Relaxed surfaces of Fe2Ti2GaC3 (P63/mmc)

Miller indices refer to the conventional cell with roughly a = 3.0 Å, c = 21.5 Å. A slab's termination, or an adsorbate's site, needn't be the most stable one. Unless it was free, the lattice is the bulk crystal's, which may come from another functional.

A (0001) slab (6 C, 4 Fe, 2 Ga and 4 Ti atoms), relaxed in PBEsol with the first 8 atoms held:
16
Lattice="2.9727 0 0 -1.4863 2.5744 0 0 0 33.9105" pbc="T T F"
Ti 0 1.716 11.898
C 1.486 0.858 13.281
Fe 0 0 14.015
Ga 0 1.716 15.975
Fe 0 0 17.935
C 1.486 0.858 18.669
Ti 0 1.716 20.052
C 0 0 21.268
Fe 0 0 7.394
C 0 1.716 8.027
Ti 1.486 0.858 9.479
C 0 0 10.679
Ti 1.486 0.858 22.476
C 0 1.716 23.874
Fe 0 0 24.596
Ga 1.486 0.858 26.669

A (0001) slab (12 C, 8 Fe, 4 Ga and 8 Ti atoms), relaxed in PBEsol:
32
Lattice="2.9727 0 0 0 5.1488 0 0 0 35.871" pbc="T T F"
Ga 1.486 4.272 7.438
Fe 1.486 2.623 9.326
Fe 0 5.1 9.294
C 1.486 0.885 9.973
C 0 3.427 10.08
Ti 0 1.717 11.413
Ti 1.486 4.295 11.437
C 0 0.004 12.638
C 1.486 2.572 12.636
Ti 1.486 0.858 13.853
Ti 0 3.43 13.858
C 0 1.715 15.236
C 1.486 4.29 15.239
Fe 1.486 2.571 15.974
Fe 0 5.148 15.972
Ga 1.486 0.857 17.935
Ga 0 3.431 17.936
Fe 1.486 2.574 19.899
Fe 0 5.146 19.896
C 0 1.716 20.632
C 1.486 4.29 20.635
Ti 1.486 0.856 22.013
Ti 0 3.432 22.018
C 1.486 2.578 23.233
C 0 5.146 23.235
Ti 0 1.721 24.434
Ti 1.486 4.291 24.458
C 1.486 0.853 25.791
C 0 3.46 25.898
Fe 0 0.049 26.545
Fe 1.486 2.526 26.577
Ga 0 1.698 28.433

A (10-10) slab (30 C, 20 Fe, 10 Ga and 20 Ti atoms), relaxed in PBEsol:
80
Lattice="2.9727 0 0 0 21.171 0 0 0 31.8627" pbc="T T F"
Ga 0 15.878 7.813
Fe 1.486 14.08 8.724
Fe 1.486 17.676 8.724
C 0 13.083 9.136
C 0 18.673 9.136
Ti 1.486 11.745 10.013
Ti 1.486 20.012 10.013
Ga 1.486 15.878 10.321
C 0 0.129 10.71
C 0 10.457 10.71
Fe 0 13.888 10.909
Fe 0 17.869 10.909
Ti 1.486 1.278 11.677
Ti 1.486 9.308 11.677
C 1.486 13.065 11.671
C 1.486 18.691 11.671
C 0 2.641 12.542
C 0 7.944 12.542
Ti 0 11.744 12.512
Ti 0 20.013 12.512
Ga 0 15.878 12.669
C 1.486 0.059 13.34
C 1.486 10.527 13.34
Fe 1.486 3.315 13.423
Fe 1.486 7.27 13.423
Fe 1.486 13.886 13.359
Fe 1.486 17.87 13.359
Ga 0 5.293 13.985
C 0 13.136 14.195
C 0 18.62 14.195
Ti 0 1.218 14.251
Ti 0 9.368 14.251
C 1.486 2.574 15.101
C 1.486 8.012 15.101
Ti 1.486 11.793 15.057
Ti 1.486 19.964 15.057
Ga 1.486 15.878 15.187
C 0 0 15.931
C 0 10.585 15.931
Fe 0 13.91 15.899
Fe 0 17.847 15.899
Fe 0 3.324 15.964
Fe 0 7.261 15.964
Ga 1.486 5.293 16.676
Ti 1.486 1.207 16.805
Ti 1.486 9.378 16.805
C 1.486 13.159 16.761
C 1.486 18.597 16.761
Ti 0 11.803 17.612
Ti 0 19.953 17.612
C 0 2.55 17.668
C 0 8.035 17.668
Ga 0 15.878 17.878
Fe 1.486 13.901 18.44
Fe 1.486 17.856 18.44
Fe 1.486 3.301 18.504
Fe 1.486 7.285 18.504
C 1.486 10.644 18.523
C 1.486 21.112 18.523
Ga 0 5.293 19.193
C 0 13.227 19.321
C 0 18.53 19.321
Ti 0 1.158 19.351
Ti 0 9.427 19.351
C 1.486 2.48 20.191
C 1.486 8.106 20.191
Ti 1.486 11.863 20.186
Ti 1.486 19.893 20.186
Fe 0 3.302 20.953
Fe 0 7.283 20.953
C 0 10.714 21.153
C 0 21.042 21.153
Ga 1.486 5.293 21.542
Ti 1.486 1.159 21.85
Ti 1.486 9.426 21.85
C 0 2.498 22.727
C 0 8.088 22.727
Fe 1.486 3.495 23.139
Fe 1.486 7.091 23.139
Ga 0 5.293 24.049

A (10-11) slab (30 C, 20 Fe, 10 Ga and 20 Ti atoms), relaxed in PBEsol with the first 52 atoms held:
80
Lattice="2.9727 0 0 1.4863 21.3269 0 0 0 31.9265" pbc="T T F"
Ti 1.486 19.291 11.865
Fe 2.973 13.194 11.988
C 2.973 1.751 12.325
Ti 1.486 8.576 12.291
Fe 2.973 17.087 12.461
C 1.486 12.362 12.751
C 2.973 20.395 12.863
C 2.973 7.1 12.976
Fe 1.486 2.376 13.266
Ti 2.973 10.887 13.436
C 1.486 17.712 13.402
Fe 1.486 6.268 13.739
Ti 2.973 0.171 13.862
Ga 2.973 14.933 13.928
C 1.486 9.576 14.141
Ga 2.973 4.218 14.354
Ti 2.973 18.98 14.42
Fe 1.486 12.884 14.543
Ti 2.973 8.265 14.846
C 1.486 1.44 14.881
Fe 1.486 16.776 15.017
C 2.973 12.052 15.307
C 1.486 20.084 15.419
C 1.486 6.789 15.531
Fe 2.973 2.065 15.821
Ti 1.486 10.576 15.992
C 2.973 17.401 15.957
Fe 2.973 5.957 16.295
Ti 2.973 21.188 16.418
Ga 1.486 14.623 16.484
C 2.973 9.265 16.697
Ga 1.486 3.907 16.91
Ti 1.486 18.669 16.976
Fe 2.973 12.573 17.099
C 2.973 1.129 17.436
Ti 1.486 7.954 17.402
Fe 2.973 16.465 17.572
C 1.486 11.741 17.862
C 2.973 19.773 17.975
C 2.973 6.478 18.087
Fe 1.486 1.754 18.377
Ti 2.973 10.265 18.547
C 1.486 17.09 18.513
Fe 1.486 5.646 18.85
Ga 2.973 14.312 19.039
Ti 1.486 20.877 18.973
C 1.486 8.954 19.252
Ga 2.973 3.597 19.465
Ti 2.973 18.359 19.532
Fe 1.486 12.262 19.655
C 1.486 0.818 19.992
Ti 2.973 7.643 19.957
Fe 2.973 17.473 7.865
C 1.486 18.382 8.319
Ga 2.973 15.364 8.916
Ti 2.973 19.602 9.395
Fe 1.486 13.558 9.81
Fe 1.486 17.372 10.008
C 2.973 12.541 10.165
C 1.486 20.787 10.24
Ti 1.486 11.17 10.945
C 2.973 18.08 10.87
Ti 1.486 0.48 11.337
C 2.973 9.813 11.487
Ga 1.486 15.257 11.461
C 2.973 11.433 20.41
C 1.486 6.248 20.644
C 1.486 19.385 20.613
Fe 2.973 1.473 20.877
Ti 1.486 9.968 21.068
Fe 2.973 5.362 21.339
Ti 2.973 20.577 21.461
Ga 1.486 3.337 21.755
C 2.973 8.726 21.897
Ti 1.486 7.38 22.448
C 2.973 0.436 22.529
Fe 1.486 1.357 23.088
C 2.973 5.969 23.194
Fe 1.486 4.941 23.513
Ga 2.973 3.04 24.217

A (10-12) slab (30 C, 20 Fe, 10 Ga and 20 Ti atoms), relaxed in PBEsol:
80
Lattice="2.9727 0 0 0 21.7881 0 0 0 31.2839" pbc="T T F"
Fe 0 16.906 7.886
C 1.486 17.766 8.425
Ga 0 14.702 8.712
Fe 1.486 12.799 9.395
C 0 11.731 9.577
Ti 0 18.881 9.61
Fe 1.486 16.603 10.014
Ti 1.486 10.239 10.125
C 0 8.823 10.525
C 1.486 19.986 10.559
C 0 17.234 10.935
Ti 1.486 7.492 11.225
Ga 1.486 14.332 11.211
Fe 0 12.164 11.482
Ti 0 20.901 11.742
C 0 5.967 11.785
C 1.486 11.18 12.018
Ti 1.486 18.355 12.048
Fe 0 16.083 12.413
Fe 1.486 5.08 12.485
Ti 0 9.705 12.555
C 1.486 0.284 12.851
Ga 0 3.024 12.868
C 1.486 8.33 13.1
C 0 19.367 13.123
C 1.486 16.628 13.391
Ga 0 13.747 13.566
Ti 0 6.995 13.746
Fe 0 0.774 13.821
Fe 1.486 11.643 13.834
C 1.486 5.506 14.298
Ti 1.486 20.317 14.268
C 0 10.707 14.472
Ti 0 17.762 14.524
Fe 1.486 15.501 14.899
Fe 0 4.591 14.992
Ti 1.486 9.218 15.042
Ga 1.486 2.488 15.271
C 0 21.478 15.388
C 0 7.852 15.642
C 1.486 18.746 15.642
C 0 16.014 15.896
Ga 1.486 13.216 16.013
Ti 1.486 6.486 16.242
Fe 0 11.113 16.292
Fe 1.486 0.203 16.385
C 0 4.997 16.812
Ti 0 19.73 16.76
C 1.486 10.198 16.986
Ti 1.486 17.176 17.016
Fe 1.486 4.061 17.45
Ti 0 8.71 17.538
Fe 0 14.93 17.463
Ga 0 1.958 17.718
C 1.486 20.865 17.893
C 1.486 7.374 18.184
C 0 18.125 18.161
Ga 0 12.68 18.416
C 1.486 15.42 18.432
Ti 0 5.999 18.729
Fe 1.486 10.625 18.799
Fe 0 21.409 18.871
Ti 1.486 19.137 19.235
C 1.486 4.525 19.266
C 0 9.737 19.499
Ti 0 16.592 19.542
Fe 0 3.541 19.802
Ga 1.486 1.372 20.073
Ti 1.486 8.213 20.059
C 0 20.259 20.349
C 1.486 17.506 20.725
C 0 6.881 20.758
Ti 1.486 5.466 21.159
Fe 1.486 20.889 21.27
C 0 3.973 21.707
Ti 0 18.611 21.674
Fe 1.486 2.906 21.888
Ga 0 1.002 22.572
C 1.486 19.727 22.858
Fe 0 20.587 23.398
